Relaxed crystal structures

Ba3Nb2O8 (R-3m), relaxed in r2SCAN:
{"group": "R-3m", "cell": {"a": 6.062, "c": 21.362}, "sites": [["Ba", "3a", 0, 0, 0], ["Ba", "6c", 0, 0, 0.1993], ["Nb", "6c", 0, 0, 0.4056], ["O", "6c", 0, 0, 0.3196], ["O", "18h", 0.1663, 0.8337, 0.5655]]}

CsKBa5Nb8O26 (P4/mmm), relaxed in r2SCAN:
{"group": "P4/mmm", "cell": {"a": 5.617, "c": 20.666}, "sites": [["Cs", "1a", 0, 0, 0], ["K", "1b", 0, 0, 0.5], ["Ba", "1d", 0.5, 0.5, 0.5], ["Ba", "2g", 0, 0, 0.2827], ["Ba", "2h", 0.5, 0.5, 0.2825], ["Nb", "4i", 0, 0.5, 0.1685], ["Nb", "4i", 0, 0.5, 0.3983], ["O", "4i", 0, 0.5, 0.0856], ["O", "8r", 0.2495, 0.2495, 0.1929], ["O", "4i", 0, 0.5, 0.3071], ["O", "8r", 0.252, 0.252, 0.4017], ["O", "2e", 0, 0.5, 0.5]]}

Ba3Nb4O13 (P4/mmm), relaxed in r2SCAN:
{"group": "P4/mmm", "cell": {"a": 3.972, "c": 21.198}, "sites": [["Ba", "1b", 0, 0, 0.5], ["Ba", "2g", 0, 0, 0.2732], ["Nb", "2h", 0.5, 0.5, 0.1628], ["Nb", "2h", 0.5, 0.5, 0.3964], ["O", "2h", 0.5, 0.5, 0.0836], ["O", "4i", 0, 0.5, 0.1908], ["O", "2h", 0.5, 0.5, 0.3096], ["O", "4i", 0, 0.5, 0.4041], ["O", "1d", 0.5, 0.5, 0.5]]}

KTlBa5Nb8O26 (P4/mmm), relaxed in r2SCAN:
{"group": "P4/mmm", "cell": {"a": 5.613, "c": 20.282}, "sites": [["K", "1a", 0, 0, 0], ["Tl", "1b", 0, 0, 0.5], ["Ba", "1c", 0.5, 0.5, 0], ["Ba", "2g", 0, 0, 0.2215], ["Ba", "2h", 0.5, 0.5, 0.2218], ["Nb", "4i", 0, 0.5, 0.1037], ["Nb", "4i", 0, 0.5, 0.3381], ["O", "2f", 0, 0.5, 0], ["O", "4i", 0, 0.5, 0.1967], ["O", "4i", 0, 0.5, 0.4226], ["O", "8r", 0.2494, 0.2494, 0.3132], ["O", "8r", 0.252, 0.252, 0.1002]]}

KTlBa5Nb8O26 (Cm), relaxed in r2SCAN:
{"group": "Cm", "cell": {"a": 7.949, "b": 7.941, "c": 20.512, "beta": 95.53}, "sites": [["K", "2a", -0.0018, 0, -0.0001], ["Tl", "2a", 0.1191, 0, 0.4824], ["Ba", "2a", 0.4983, 0, -0.0001], ["Ba", "2a", 0.0529, 0, 0.2193], ["Ba", "2a", 0.553, 0, 0.2196], ["Ba", "2a", 0.943, 0, 0.7796], ["Ba", "2a", 0.4443, 0, 0.7796], ["Nb", "4b", 0.272, 0.25, 0.1028], ["Nb", "4b", 0.2208, 0.25, 0.8969], ["Nb", "4b", 0.3322, 0.25, 0.3349], ["Nb", "4b", 0.1655, 0.2488, 0.6642], ["O", "4b", 0.2503, 0.2496, 0.0001], ["O", "4b", 0.2986, 0.2501, 0.1952], ["O", "4b", 0.2016, 0.251, 0.8047], ["O", "4b", 0.3531, 0.2499, 0.4189], ["O", "4b", 0.1446, 0.2366, 0.5803], ["O", "2a", 0.3254, 0, 0.3104], ["O", "2a", 0.8267, 0, 0.3105], ["O", "4b", 0.0762, 0.2494, 0.3105], ["O", "2a", 0.172, 0, 0.6909], ["O", "2a", 0.6712, 0, 0.6872], ["O", "4b", 0.9217, 0.25, 0.6892], ["O", "2a", 0.2787, 0, 0.0997], ["O", "2a", 0.7741, 0, 0.0994], ["O", "4b", 0.0252, 0.2518, 0.0996], ["O", "2a", 0.2291, 0, 0.9002], ["O", "2a", 0.7247, 0, 0.9008], ["O", "4b", 0.9757, 0.2517, 0.9005]]}

KTlBa5Nb8O26 (P2), relaxed in r2SCAN:
{"group": "P2", "cell": {"a": 5.616, "b": 5.617, "c": 21.004, "beta": 103.46}, "sites": [["K", "1a", 0, -0.0011, 0], ["Tl", "1d", 0.5, 0.1017, 0.5], ["Ba", "1c", 0.5, 0.499, 0], ["Ba", "2e", 0.1912, -0.0015, 0.2198], ["Ba", "2e", 0.6916, 0.4998, 0.22], ["Nb", "2e", 0.0896, 0.4964, 0.1029], ["Nb", "2e", 0.5896, -0.0036, 0.1029], ["Nb", "2e", 0.292, 0.4987, 0.3353], ["Nb", "2e", 0.7917, 0.0008, 0.3354], ["O", "1a", 0, 0.501, 0], ["O", "1c", 0.5, 0.0024, 0], ["O", "2e", 0.1696, 0.5025, 0.1952], ["O", "2e", 0.6702, 0.0004, 0.1952], ["O", "2e", 0.3688, 0.485, 0.4193], ["O", "2e", 0.8593, 0.0112, 0.4191], ["O", "2e", 0.5186, 0.2497, 0.3095], ["O", "2e", 0.5204, 0.75, 0.3112], ["O", "2e", 1.0206, 0.2498, 0.31], ["O", "2e", 1.022, 0.75, 0.3118], ["O", "2e", 0.3396, 0.2547, 0.0997], ["O", "2e", 0.3377, 0.7507, 0.0993], ["O", "2e", 0.834, 0.2547, 0.0996], ["O", "2e", 0.8352, 0.7507, 0.0993]]}

KTlBa5Nb8O26 (C2/m), relaxed in r2SCAN:
{"group": "C2/m", "cell": {"a": 7.941, "b": 7.941, "c": 20.352, "beta": 92.74}, "sites": [["K", "2a", 0, 0, 0], ["Tl", "2c", 0, 0, 0.5], ["Ba", "2b", 0, 0.5, 0], ["Ba", "4i", 0.0274, 0, 0.2209], ["Ba", "4i", 0.5271, 0, 0.2211], ["Nb", "8j", 0.2629, 0.25, 0.1034], ["Nb", "8j", 0.2914, 0.2503, 0.3371], ["O", "4e", 0.25, 0.25, 0], ["O", "8j", 0.274, 0.2497, 0.1962], ["O", "8j", 0.3029, 0.255, 0.4214], ["O", "4i", 0.288, 0, 0.3129], ["O", "4i", 0.7889, 0, 0.3116], ["O", "8j", 0.0383, 0.2495, 0.3122], ["O", "4i", 0.2642, 0, 0.0999], ["O", "4i", 0.7601, 0, 0.1001], ["O", "8j", 0.0122, 0.2519, 0.1]]}

RbKBa5Nb8O26 (P4/mmm), relaxed in r2SCAN:
{"group": "P4/mmm", "cell": {"a": 5.614, "c": 20.429}, "sites": [["Rb", "1b", 0, 0, 0.5], ["K", "1a", 0, 0, 0], ["Ba", "1c", 0.5, 0.5, 0], ["Ba", "2g", 0, 0, 0.2199], ["Ba", "2h", 0.5, 0.5, 0.2201], ["Nb", "4i", 0, 0.5, 0.1029], ["Nb", "4i", 0, 0.5, 0.3356], ["O", "2f", 0, 0.5, 0], ["O", "4i", 0, 0.5, 0.1952], ["O", "4i", 0, 0.5, 0.4194], ["O", "8r", 0.2494, 0.2494, 0.3109], ["O", "8r", 0.252, 0.252, 0.0995]]}

TlBa2TaNb2O10 (Cmcm), relaxed in r2SCAN:
{"group": "Cmcm", "cell": {"a": 3.969, "b": 31.337, "c": 7.93}, "sites": [["Tl", "4c", 0, 0.7364, 0.25], ["Ba", "4c", 0, 0.5727, 0.25], ["Ba", "4c", 0, 0.4271, 0.25], ["Ta", "4a", 0, 0, 0], ["Nb", "8f", 0, 0.1468, 0], ["O", "4b", 0, 0.5, 0], ["O", "4c", 0, 1.0002, 0.25], ["O", "8f", 0, 0.0628, -0.0007], ["O", "8f", 0, 0.6341, 0.0009], ["O", "4c", 0, 0.1338, 0.25], ["O", "4c", 0, 0.8654, 0.25], ["O", "8f", 0, 0.2028, 1.0065]]}

K2Ba5Nb8O26 (C2/m), relaxed in r2SCAN:
{"group": "C2/m", "cell": {"a": 7.944, "b": 7.943, "c": 20.62, "beta": 95.24}, "sites": [["K", "2a", 0, 0, 0], ["K", "2c", 0, 0, 0.5], ["Ba", "2b", 0, 0.5, 0], ["Ba", "4i", 0.0523, 0, 0.2186], ["Ba", "4i", 0.5514, 0, 0.2188], ["Nb", "8j", 0.2742, 0.25, 0.1024], ["Nb", "8j", 0.3291, 0.2507, 0.3335], ["O", "4e", 0.25, 0.25, 0], ["O", "8j", 0.2961, 0.2494, 0.1942], ["O", "8j", 0.3499, 0.2595, 0.4169], ["O", "4i", 0.3233, 0, 0.3102], ["O", "4i", 0.8235, 0, 0.3077], ["O", "8j", 0.0733, 0.2497, 0.3089], ["O", "4i", 0.2751, 0, 0.0989], ["O", "4i", 0.7719, 0, 0.0991], ["O", "8j", 0.0235, 0.2524, 0.099]]}

K2Ba5Nb8O26 (Immm), relaxed in r2SCAN:
{"group": "Immm", "cell": {"a": 3.986, "b": 7.967, "c": 38.646}, "sites": [["K", "4j", 0.5, 0, 0.2386], ["Ba", "2c", 0.5, 0.5, 0], ["Ba", "4j", 0.5, 0, 0.1099], ["Ba", "4i", 0, 0, 0.3904], ["Nb", "8l", 0, 0.2437, 0.0522], ["Nb", "8l", 0, 0.2495, 0.1698], ["O", "4g", 0, 0.2615, 0], ["O", "8l", 0, 0.2515, 0.1024], ["O", "8l", 0, 0.2356, 0.2149], ["O", "4i", 0, 0, 0.0537], ["O", "4j", 0.5, 0, 0.4479], ["O", "8l", 0, 0.2445, 0.4474], ["O", "4i", 0, 0, 0.1587], ["O", "4j", 0.5, 0, 0.3392], ["O", "8l", 0, 0.2516, 0.3404]]}

K2Ba5Nb8O26 (Cm), relaxed in r2SCAN:
{"group": "Cm", "cell": {"a": 49.967, "b": 4.014, "c": 5.86, "beta": 89.25}, "sites": [["Ba", "2a", 0.2855, 0, 0.52], ["Ba", "2a", 0.3661, 0, -0.036], ["K", "2a", 0.4243, 0, 0.4496], ["Ba", "2a", 0.4822, 0, -0.046], ["K", "2a", 0.5959, 0, -0.0193], ["Ba", "2a", 0.6515, 0, 0.4834], ["Ba", "2a", 0.7308, 0, 0.0249], ["Nb", "2a", 0.806, 0, 1.0051], ["Nb", "2a", 0.8642, 0, 0.4731], ["Nb", "2a", 0.924, 0, 0.9549], ["Nb", "2a", 0.9843, 0, 0.4671], ["Nb", "2a", 0.0406, 0, 0.9872], ["Nb", "2a", 0.093, 0, 0.4901], ["Nb", "2a", 0.1542, 0, 0.9936], ["Nb", "2a", 0.2118, 0, 0.513], ["O", "2a", 0.3119, 0, -0.0164], ["O", "2a", 0.3679, 0, 0.4528], ["O", "2a", 0.4244, 0, -0.073], ["O", "2a", 0.4811, 0, 0.4355], ["O", "2a", 0.5376, 0, -0.0401], ["O", "2a", 0.5947, 0, 0.4577], ["O", "2a", 0.651, 0, -0.0311], ["O", "2a", 0.7063, 0, 0.4907], ["O", "2a", 0.7831, 0, 0.2448], ["O", "2a", 0.7801, 0, 0.7865], ["O", "2a", 0.8416, 0, 0.2057], ["O", "2a", 0.8383, 0, 0.7008], ["O", "2a", 0.8966, 0, 0.1786], ["O", "2a", 0.8945, 0, 0.6957], ["O", "2a", 0.9525, 0, 0.1649], ["O", "2a", 0.9537, 0, 0.6781], ["O", "2a", 0.0081, 0, 0.1811], ["O", "2a", 1.0085, 0, 0.697], ["O", "2a", 0.0668, 0, 0.2005], ["O", "2a", 0.066, 0, 0.7158], ["O", "2a", 0.1244, 0, 0.2165], ["O", "2a", 0.1212, 0, 0.6996], ["O", "2a", 0.1807, 0, 0.2101], ["O", "2a", 0.1766, 0, 0.7144], ["O", "2a", 0.2379, 0, 0.2878], ["O", "2a", 0.2349, 0, 0.7474]]}

RbKBa5Nb8O26 (Imm2), relaxed in r2SCAN:
{"group": "Imm2", "cell": {"a": 3.987, "b": 7.975, "c": 38.927}, "sites": [["K", "2b", 0.5, 0, 0.2379], ["Rb", "2b", 0.5, 0, 0.7617], ["Ba", "2a", 0.5, 0.5, -0.0001], ["Ba", "2b", 0.5, 0, 0.1088], ["Ba", "2b", 0.5, 0, 0.8906], ["Ba", "2a", 0.5, 0.5, 0.1087], ["Ba", "2a", 0.5, 0.5, 0.8915], ["Nb", "4d", 0, 0.2438, 0.0518], ["Nb", "4d", 0, 0.2434, 0.9481], ["Nb", "4d", 0, 0.2486, 0.1683], ["Nb", "4d", 0, 0.2513, 0.8315], ["O", "4d", 0, 0.2617, -0.0001], ["O", "4d", 0, 0.2522, 0.1015], ["O", "4d", 0, 0.2499, 0.8983], ["O", "4d", 0, 0.2302, 0.2131], ["O", "4d", 0, 0.2461, 0.7866], ["O", "2a", 0, 0, 0.0533], ["O", "2a", 0, 0, 0.9468], ["O", "2b", 0, 0.5, 0.0516], ["O", "2b", 0, 0.5, 0.9481], ["O", "4d", 0.5, 0.2554, 0.0521], ["O", "4d", 0.5, 0.2555, 0.9477], ["O", "2a", 0, 0, 0.1568], ["O", "2a", 0, 0, 0.8413], ["O", "2b", 0, 0.5, 0.16], ["O", "2b", 0, 0.5, 0.8415], ["O", "4d", 0.5, 0.2483, 0.1582], ["O", "4d", 0.5, 0.2488, 0.8416]]}

CsKBa5Nb8O26 (Imm2), relaxed in r2SCAN:
{"group": "Imm2", "cell": {"a": 3.988, "b": 7.982, "c": 39.31}, "sites": [["K", "2b", 0.5, 0, 0.2375], ["Cs", "2b", 0.5, 0, 0.7613], ["Ba", "2a", 0.5, 0.5, -0.0001], ["Ba", "2b", 0.5, 0, 0.1075], ["Ba", "2b", 0.5, 0, 0.8913], ["Ba", "2a", 0.5, 0.5, 0.1078], ["Ba", "2a", 0.5, 0.5, 0.8929], ["Nb", "4d", 0, 0.2439, 0.0512], ["Nb", "4d", 0, 0.243, 0.9486], ["Nb", "4d", 0, 0.2474, 0.1664], ["Nb", "4d", 0, 0.2535, 0.8333], ["O", "4d", 0, 0.2619, 0], ["O", "4d", 0, 0.2532, 0.1005], ["O", "4d", 0, 0.2481, 0.8994], ["O", "4d", 0, 0.223, 0.2107], ["O", "4d", 0, 0.2595, 0.7888], ["O", "2a", 0, 0, 0.0528], ["O", "2a", 0, 0, 0.9476], ["O", "2b", 0, 0.5, 0.051], ["O", "2b", 0, 0.5, 0.9485], ["O", "4d", 0.5, 0.2553, 0.0516], ["O", "4d", 0.5, 0.2556, 0.9483], ["O", "2a", 0, 0, 0.1543], ["O", "2a", 0, 0, 0.8416], ["O", "2b", 0, 0.5, 0.1591], ["O", "2b", 0, 0.5, 0.8445], ["O", "4d", 0.5, 0.2482, 0.1565], ["O", "4d", 0.5, 0.2494, 0.8432]]}

TlBa2TaNb2O10 (Pmma), relaxed in r2SCAN:
{"group": "Pmma", "cell": {"a": 7.912, "b": 15.76, "c": 3.962}, "sites": [["Tl", "2f", 0.25, 0.5, 0.6783], ["Ba", "4k", 0.25, 0.1451, 0.4998], ["Ta", "2a", 0, 0, 0], ["Nb", "4g", 0, 0.293, 0], ["O", "2c", 0, 0, 0.5], ["O", "2e", 0.25, 0, 0], ["O", "4g", 0, 0.125, 0], ["O", "4h", 0, 0.2673, 0.5], ["O", "4k", 0.25, 0.2677, -0.0012], ["O", "4g", 0, 0.4046, 0]]}

TlBa2TaNb2O10 (Cmcm), relaxed in r2SCAN:
{"group": "Cmcm", "cell": {"a": 3.951, "b": 43.201, "c": 5.942}, "sites": [["Tl", "4c", 0, 0.2695, 0.25], ["Ba", "4c", 0, 0.4651, 0.25], ["Ba", "4c", 0, 0.6088, 0.25], ["Ta", "4c", 0, 0.0352, 0.25], ["Nb", "4c", 0, 0.1811, 0.25], ["Nb", "4c", 0, 0.8927, 0.25], ["O", "4a", 0, 0, 0], ["O", "4c", 0, 0.403, 0.25], ["O", "4c", 0, 0.5311, 0.25], ["O", "4c", 0, 0.6673, 0.25], ["O", "8f", 0, 0.0648, 0.0116], ["O", "8f", 0, 0.132, 0.506], ["O", "8f", 0, 0.2069, 0.0178]]}

RbBa2TaNb2O10 (Cmcm), relaxed in r2SCAN:
{"group": "Cmcm", "cell": {"a": 3.962, "b": 42.934, "c": 5.977}, "sites": [["Rb", "4c", 0, 0.2698, 0.25], ["Ba", "4c", 0, 0.465, 0.25], ["Ba", "4c", 0, 0.6094, 0.25], ["Ta", "4c", 0, 0.0354, 0.25], ["Nb", "4c", 0, 0.1822, 0.25], ["Nb", "4c", 0, 0.8922, 0.25], ["O", "4a", 0, 0, 0], ["O", "4c", 0, 0.4026, 0.25], ["O", "4c", 0, 0.5313, 0.25], ["O", "4c", 0, 0.6683, 0.25], ["O", "8f", 0, 0.0651, 0.0124], ["O", "8f", 0, 0.1325, 0.5072], ["O", "8f", 0, 0.2085, 0.0234]]}
